Relaxed structures: Pm-3n Nb3Pt(100) on P41212 TeO2(100)

4 cells of Nb3Pt(100) on 3 of TeO2(100), with [011] along [001]; the film is strained by +4.2% and −1.8% in the plane and −0.5% along its normal. The learned potential PET-MAD placed the film on the substrate, for up to three pairs of terminations. DFT then relaxed up to 6 Å on each side of the interface, with the rest of the substrate held and the rest of the film rigid, and the same atoms of each slab alone.

The strained slab of Pm-3n Nb3Pt(100) alone (60 Nb and 20 Pt atoms), relaxed in r2SCAN+rVV10:
80
Lattice="0 7.6001 0 -14.3277 0 0 0 0 25.6" pbc="T T F"
Nb -9.137 2.178 7.178
Nb -1.97 2.179 7.178
Nb -12.703 5.984 7.178
Nb -5.537 5.985 7.178
Pt -7.373 0.297 8.219
Pt -0.21 0.296 8.22
Pt -10.955 4.096 8.218
Pt -3.792 4.096 8.218
Nb -11.866 1.246 8.358
Nb -4.702 1.247 8.359
Nb -13.689 3.22 8.364
Nb -6.525 3.221 8.364
Nb -8.282 5.044 8.357
Nb -1.119 5.045 8.356
Nb -10.105 7.018 8.365
Nb -2.942 7.018 8.365
Nb -9.169 2.218 9.612
Nb -2.008 2.22 9.612
Nb -12.757 6.02 9.612
Nb -5.594 6.021 9.612
Nb -13.67 1.298 10.818
Nb -6.506 1.298 10.819
Nb -11.875 3.164 10.824
Nb -4.712 3.164 10.825
Nb -10.088 5.096 10.817
Nb -2.924 5.097 10.816
Nb -8.295 6.963 10.827
Nb -1.131 6.964 10.826
Pt -10.984 0.336 10.912
Pt -3.82 0.336 10.912
Pt -7.402 4.136 10.916
Pt -0.238 4.136 10.915
Nb -9.192 2.228 12.196
Nb -2.026 2.227 12.195
Nb -12.77 6.027 12.195
Nb -5.604 6.027 12.195
Pt -7.395 0.331 13.419
Pt -0.231 0.331 13.419
Nb -11.872 1.288 13.415
Nb -4.708 1.288 13.415
Nb -13.67 3.17 13.417
Nb -6.506 3.17 13.417
Pt -10.977 4.131 13.419
Pt -3.813 4.131 13.419
Nb -8.29 5.088 13.415
Nb -1.127 5.088 13.415
Nb -10.088 6.97 13.417
Nb -2.924 6.97 13.417
Nb -9.19 2.227 14.753
Nb -2.026 2.227 14.753
Nb -12.772 6.027 14.753
Nb -5.608 6.027 14.753
Pt -10.981 0.329 15.924
Pt -3.817 0.329 15.924
Nb -13.682 1.307 15.928
Nb -6.518 1.307 15.928
Nb -11.861 3.156 15.926
Nb -4.697 3.156 15.926
Pt -7.399 4.129 15.924
Pt -0.235 4.129 15.924
Nb -10.1 5.107 15.928
Nb -2.936 5.107 15.928
Nb -8.279 6.956 15.926
Nb -1.115 6.956 15.926
Nb -9.187 2.236 17.397
Nb -2.023 2.236 17.397
Nb -12.769 6.036 17.397
Nb -5.605 6.036 17.397
Pt -7.401 0.331 18.32
Pt -0.237 0.331 18.32
Pt -10.983 4.131 18.32
Pt -3.819 4.131 18.32
Nb -11.908 1.232 18.381
Nb -4.744 1.232 18.381
Nb -13.631 3.23 18.385
Nb -6.467 3.23 18.385
Nb -8.326 5.032 18.381
Nb -1.162 5.032 18.381
Nb -10.049 7.03 18.385
Nb -2.885 7.03 18.385
